Relaxed surfaces of Ti5Sn2N3 (R-3m)

Miller indices refer to the conventional cell with roughly a = 3.1 Å, c = 48.0 Å. A slab's termination, or an adsorbate's site, needn't be the most stable one. Unless it was free, the lattice is the bulk crystal's, which may come from another functional.

A (01-12) slab (12 N, 8 Sn and 20 Ti atoms), relaxed in r2SCAN with the first 18 atoms held:
40
Lattice="3.0861 0 0 0 16.2202 0 0 0 26.9663" pbc="T T F"
Ti 0 6.509 11.147
N 1.543 0.726 11.404
Sn 0 11.036 11.647
N 1.543 7.523 12.155
Ti 0 15.633 12.155
Sn 0 4.01 12.663
N 1.543 14.32 12.906
Ti 0 8.537 13.163
Ti 1.543 1.611 13.294
Ti 0 13.141 13.672
Ti 1.543 6.215 13.803
N 0 0.433 14.06
Sn 1.543 10.743 14.303
N 0 7.229 14.811
Ti 1.543 15.339 14.811
Sn 1.543 3.716 15.319
N 0 14.026 15.563
Ti 1.543 8.243 15.82
Sn 0 4.58 7.151
Ti 1.543 2.128 8.201
Ti 1.543 6.77 8.665
N 0 0.929 8.754
N 0 7.866 9.464
Ti 1.543 15.962 9.659
Sn 1.543 4.311 9.927
N 0 14.568 10.28
Ti 1.543 8.779 10.523
Ti 0 1.939 10.674
Ti 1.543 13.481 11.061
Ti 0 1.272 15.905
Ti 1.543 12.814 16.293
Ti 0 5.973 16.443
N 1.543 0.185 16.686
Sn 0 10.441 17.039
Ti 0 15.01 17.307
N 1.543 6.887 17.503
N 1.543 13.823 18.213
Ti 0 7.983 18.302
Ti 0 12.624 18.765
Sn 1.543 10.172 19.815

A (01-18) slab (15 N, 10 Sn and 25 Ti atoms), relaxed in r2SCAN:
50
Lattice="3.0861 0 0 0 17.6271 0 0 0 27.0121" pbc="T T F"
Sn 0 15.22 7.456
Ti 0 0.326 7.583
Ti 1.543 12.722 8.204
N 0 11.434 8.384
N 1.543 1.162 8.546
Sn 0 4.846 8.783
Ti 1.543 10.066 8.908
N 0 8.567 9.052
Ti 1.543 7.295 9.391
Ti 0 1.843 9.759
Ti 1.543 17.039 9.806
Sn 1.543 14.339 10.412
Ti 0 11.838 10.525
N 1.543 10.449 10.893
N 0 0.154 11.047
Ti 0 8.996 11.208
Sn 1.543 3.717 11.376
N 1.543 7.517 11.394
Ti 0 6.118 11.733
Ti 0 16.04 12.24
Ti 1.543 0.804 12.304
Ti 1.543 10.783 12.912
Sn 0 13.235 13.021
N 0 9.396 13.275
Ti 1.543 7.902 13.506
N 1.543 16.715 13.506
N 0 6.407 13.737
Sn 0 2.568 13.991
Ti 1.543 5.02 14.1
Ti 1.543 14.999 14.708
Ti 0 17.391 14.772
Ti 0 9.685 15.279
N 1.543 8.286 15.618
Sn 1.543 12.086 15.636
Ti 0 6.807 15.804
N 0 15.649 15.965
N 1.543 5.354 16.12
Ti 0 3.965 16.487
Sn 1.543 1.464 16.6
Ti 1.543 16.391 17.206
Ti 0 13.96 17.253
Ti 1.543 8.509 17.621
N 0 7.236 17.96
Ti 1.543 5.737 18.104
Sn 0 10.957 18.229
N 1.543 14.642 18.466
N 0 4.369 18.629
Ti 1.543 3.081 18.808
Ti 0 15.477 19.429
Sn 0 0.583 19.556

A (10-11) slab (12 N, 8 Sn and 20 Ti atoms), relaxed in r2SCAN with the first 18 atoms held:
40
Lattice="3.0861 0 0 -1.5431 16.1467 0 0 0 27.536" pbc="T T F"
Ti 1.543 9.313 11.419
Sn 1.543 4.765 11.67
Ti 1.543 0.147 11.925
Sn 0 11.676 12.18
Ti 0 7.128 12.432
Ti 0 2.503 12.687
N 1.543 15.122 12.882
N 1.543 8.295 13.259
N 1.543 1.467 13.637
Ti 0 14.086 13.832
Ti 0 9.461 14.087
Sn 0 4.913 14.338
Ti 0 0.295 14.594
Sn 1.543 11.824 14.849
Ti 1.543 7.276 15.1
Ti 1.543 2.65 15.356
N 0 15.27 15.551
N 0 8.442 15.928
Ti 0 2.17 7.746
N 1.543 1.08 8.376
Sn 0 4.81 8.521
Ti 0 0.057 9.474
Ti 1.543 6.994 9.994
Ti 1.543 2.444 10.074
N 0 14.93 10.27
N 0 8.218 10.551
N 0 1.33 11.032
Ti 1.543 13.988 11.211
N 0 1.638 16.238
Ti 1.543 14.202 16.47
Ti 1.543 9.643 16.706
Ti 1.543 0.406 17.097
Sn 1.543 5.035 17.286
Sn 0 11.999 17.592
Ti 0 7.504 17.755
N 1.543 15.524 18.188
N 1.543 8.605 18.621
Ti 0 14.439 18.933
Ti 0 9.803 19.237
Sn 1.543 12.197 20.377

A (10-14) slab (12 N, 8 Sn and 20 Ti atoms), relaxed in r2SCAN:
40
Lattice="3.0861 0 0 0 16.5112 0 0 0 27.0056" pbc="T T F"
Ti 0 0.814 7.748
Sn 0 3.525 8.064
N 1.543 16.359 8.537
Ti 1.543 5.835 9.226
N 0 7.104 9.624
Ti 0 15.544 9.789
Ti 1.543 1.435 10.018
Sn 0 10.838 10.209
Ti 1.543 8.325 10.288
N 1.543 14.433 10.745
N 0 0.507 11.166
Sn 1.543 3.93 11.196
Ti 0 6.355 11.678
Ti 0 13.541 11.688
N 1.543 7.666 12.244
Ti 1.543 15.987 12.272
Ti 0 1.92 12.621
Ti 0 8.968 12.804
Sn 1.543 11.394 12.989
N 0 14.885 13.264
N 1.543 1.05 13.742
Sn 0 4.541 14.017
Ti 1.543 6.966 14.202
Ti 1.543 14.015 14.385
Ti 0 16.459 14.733
N 0 8.269 14.761
Ti 1.543 2.393 15.318
Ti 1.543 9.58 15.328
Sn 0 12.005 15.809
N 1.543 15.428 15.84
N 0 1.502 16.26
Ti 0 7.609 16.717
Sn 1.543 5.096 16.796
Ti 0 14.499 16.987
Ti 1.543 0.39 17.217
N 1.543 8.831 17.382
Ti 0 10.099 17.78
N 0 16.087 18.468
Sn 1.543 12.409 18.941
Ti 1.543 15.121 19.258
